Relaxed surfaces of Ga2Hf5N3 (R-3m)

Miller indices refer to the conventional cell with roughly a = 3.2 Å, c = 49.8 Å. A slab's termination, or an adsorbate's site, needn't be the most stable one. Unless it was free, the lattice is the bulk crystal's, which may come from another functional.

A (01-12) slab with CO added as an adsorbate (CGa16Hf40N24O), relaxed in r2SCAN with the first 40 atoms held:
82
Lattice="6.3805 0 0 0 16.6632 0 0 0 27.6677" pbc="T T F"
Ga 0 4.705 6.57
Ga 3.19 4.705 6.57
Hf 1.595 2.391 7.081
Hf 4.785 2.391 7.081
Hf 1.595 6.879 7.532
Hf 4.785 6.879 7.532
N 0 0.98 7.628
N 3.19 0.98 7.628
N 0 8.119 8.382
N 3.19 8.119 8.382
Hf 1.595 16.422 8.583
Hf 4.785 16.422 8.583
Ga 1.595 4.48 9.041
Ga 4.785 4.48 9.041
N 0 14.943 9.23
N 3.19 14.943 9.23
Hf 1.595 9.156 9.516
Hf 4.785 9.156 9.516
Hf 0 2.218 9.669
Hf 3.19 2.218 9.669
Hf 1.595 13.633 10.026
Hf 4.785 13.633 10.026
Hf 0 6.566 10.162
Hf 3.19 6.566 10.162
N 1.595 0.764 10.443
N 4.785 0.764 10.443
Ga 0 11.307 10.563
Ga 3.19 11.307 10.563
N 1.595 7.756 11.208
N 4.785 7.756 11.208
Hf 0 16.069 11.281
Hf 3.19 16.069 11.281
Ga 0 4.176 11.72
Ga 3.19 4.176 11.72
N 1.595 14.618 11.915
N 4.785 14.618 11.915
Hf 0 8.882 12.284
Hf 3.19 8.882 12.284
Hf 1.595 1.895 12.366
Hf 4.785 1.895 12.366
Hf 3.193 13.246 12.81
Hf 0.002 13.251 12.809
Hf 4.784 6.249 12.881
Hf 1.591 6.258 12.887
N 0 0.518 13.249
N 3.195 0.521 13.25
Ga 1.591 10.97 13.412
Ga 4.794 10.968 13.417
Hf 1.6 15.732 13.886
Hf 4.788 15.731 13.888
N 3.182 7.382 13.98
N 6.379 7.388 13.975
Ga 1.588 3.821 14.586
Ga 4.789 3.825 14.612
N 0.011 14.371 14.729
N 3.189 14.373 14.731
Hf 1.587 8.589 15.012
Hf 4.778 8.555 14.991
Hf 0.003 1.508 15.139
Hf 3.195 1.511 15.142
Hf 1.603 12.876 15.525
Hf 4.79 12.915 15.509
Hf 0.004 5.977 15.633
Hf 3.178 5.961 15.639
N 1.601 0.204 15.939
N 4.791 0.201 15.935
Ga 3.259 10.606 16.156
Ga 6.306 10.624 16.153
Hf 0.01 15.403 16.573
Hf 3.196 15.395 16.581
N 4.767 7.017 16.66
N 1.601 7.02 16.765
N 1.613 14.182 17.541
N 4.794 14.172 17.524
Hf 3.232 8.168 17.806
Hf 6.315 8.211 17.76
Hf 0.027 12.812 18.089
Hf 3.202 12.772 18.087
Ga 1.585 10.466 18.457
Ga 4.877 10.548 18.588
C 4.92 8.239 19.309
O 3.816 7.911 19.86

A (01-12) slab with CO added as an adsorbate (CGa16Hf40N24O), relaxed in r2SCAN with the first 40 atoms held:
82
Lattice="6.3805 0 0 0 16.6632 0 0 0 27.6677" pbc="T T F"
Ga 0 4.705 6.57
Ga 3.19 4.705 6.57
Hf 1.595 2.391 7.081
Hf 4.785 2.391 7.081
Hf 1.595 6.879 7.532
Hf 4.785 6.879 7.532
N 0 0.98 7.628
N 3.19 0.98 7.628
N 0 8.119 8.382
N 3.19 8.119 8.382
Hf 1.595 16.422 8.583
Hf 4.785 16.422 8.583
Ga 1.595 4.48 9.041
Ga 4.785 4.48 9.041
N 0 14.943 9.23
N 3.19 14.943 9.23
Hf 1.595 9.156 9.516
Hf 4.785 9.156 9.516
Hf 0 2.218 9.669
Hf 3.19 2.218 9.669
Hf 1.595 13.633 10.026
Hf 4.785 13.633 10.026
Hf 0 6.566 10.162
Hf 3.19 6.566 10.162
N 1.595 0.764 10.443
N 4.785 0.764 10.443
Ga 0 11.307 10.563
Ga 3.19 11.307 10.563
N 1.595 7.756 11.208
N 4.785 7.756 11.208
Hf 0 16.069 11.281
Hf 3.19 16.069 11.281
Ga 0 4.176 11.72
Ga 3.19 4.176 11.72
N 1.595 14.618 11.915
N 4.785 14.618 11.915
Hf 0 8.882 12.284
Hf 3.19 8.882 12.284
Hf 1.595 1.895 12.366
Hf 4.785 1.895 12.366
Hf 6.374 13.25 12.79
Hf 3.192 13.25 12.789
Hf 1.597 6.259 12.882
Hf 4.788 6.263 12.884
N 3.188 0.518 13.249
N 6.378 0.516 13.251
Ga 1.598 10.976 13.388
Ga 4.79 10.973 13.4
Hf 1.592 15.725 13.897
Hf 4.781 15.719 13.9
N 3.199 7.391 13.967
N 6.379 7.385 13.968
Ga 1.594 3.83 14.594
Ga 4.792 3.829 14.579
N 3.189 14.357 14.743
N 6.369 14.358 14.748
Hf 1.598 8.589 15.007
Hf 4.792 8.625 15.033
Hf 3.185 1.515 15.131
Hf 6.379 1.518 15.132
Hf 1.588 12.926 15.468
Hf 4.774 12.887 15.493
Hf 0.006 5.966 15.641
Hf 3.199 5.962 15.632
N 1.591 0.187 15.939
N 4.78 0.191 15.937
Ga 0.07 10.705 16.189
Ga 3.112 10.685 16.172
Hf 3.191 15.384 16.577
Hf 6.368 15.395 16.579
N 1.602 7.008 16.752
N 4.803 6.99 16.768
N 1.575 14.15 17.402
N 4.789 14.139 17.512
Hf 0.014 8.233 17.619
Hf 3.213 8.197 17.614
Hf 3.125 12.766 18.242
Hf 0.047 12.805 18.301
Ga 4.779 10.427 18.45
Ga 1.692 10.316 18.583
C 1.731 12.447 19.749
O 0.621 12.645 20.357

A (01-12) slab with CO added as an adsorbate (CGa16Hf40N24O), relaxed in r2SCAN with the first 40 atoms held:
82
Lattice="6.3805 0 0 0 16.6632 0 0 0 27.6677" pbc="T T F"
Ga 0 4.705 6.57
Ga 3.19 4.705 6.57
Hf 1.595 2.391 7.081
Hf 4.785 2.391 7.081
Hf 1.595 6.879 7.532
Hf 4.785 6.879 7.532
N 0 0.98 7.628
N 3.19 0.98 7.628
N 0 8.119 8.382
N 3.19 8.119 8.382
Hf 1.595 16.422 8.583
Hf 4.785 16.422 8.583
Ga 1.595 4.48 9.041
Ga 4.785 4.48 9.041
N 0 14.943 9.23
N 3.19 14.943 9.23
Hf 1.595 9.156 9.516
Hf 4.785 9.156 9.516
Hf 0 2.218 9.669
Hf 3.19 2.218 9.669
Hf 1.595 13.633 10.026
Hf 4.785 13.633 10.026
Hf 0 6.566 10.162
Hf 3.19 6.566 10.162
N 1.595 0.764 10.443
N 4.785 0.764 10.443
Ga 0 11.307 10.563
Ga 3.19 11.307 10.563
N 1.595 7.756 11.208
N 4.785 7.756 11.208
Hf 0 16.069 11.281
Hf 3.19 16.069 11.281
Ga 0 4.176 11.72
Ga 3.19 4.176 11.72
N 1.595 14.618 11.915
N 4.785 14.618 11.915
Hf 0 8.882 12.284
Hf 3.19 8.882 12.284
Hf 1.595 1.895 12.366
Hf 4.785 1.895 12.366
Hf 0 13.246 12.805
Hf 3.19 13.243 12.805
Hf 1.594 6.252 12.883
Hf 4.786 6.252 12.883
N 0 0.517 13.25
N 3.19 0.52 13.251
Ga 1.588 10.963 13.445
Ga 4.793 10.963 13.445
Hf 1.597 15.729 13.888
Hf 4.784 15.729 13.888
N 0 7.391 13.975
N 3.19 7.374 13.964
Ga 1.59 3.822 14.594
Ga 4.791 3.822 14.594
N 0 14.374 14.726
N 3.19 14.373 14.727
Hf 1.604 8.57 15.003
Hf 4.777 8.57 15.003
Hf 0 1.501 15.142
Hf 3.19 1.501 15.145
Hf 1.593 12.91 15.509
Hf 4.787 12.91 15.509
Hf 0 5.976 15.644
Hf 3.19 5.961 15.643
N 1.595 0.197 15.941
N 4.786 0.197 15.941
Ga 3.19 10.65 16.128
Ga 0 10.626 16.15
Hf 0 15.391 16.583
Hf 3.19 15.387 16.585
N 1.606 7.01 16.76
N 4.774 7.01 16.76
N 1.596 14.162 17.537
N 4.784 14.162 17.537
Hf 0 8.204 17.725
Hf 3.19 8.217 17.655
Hf 0 12.771 18.091
Hf 3.19 12.76 18.083
Ga 1.59 10.457 18.536
Ga 4.79 10.457 18.536
C 0 8.208 19.925
O 0 8.192 21.079
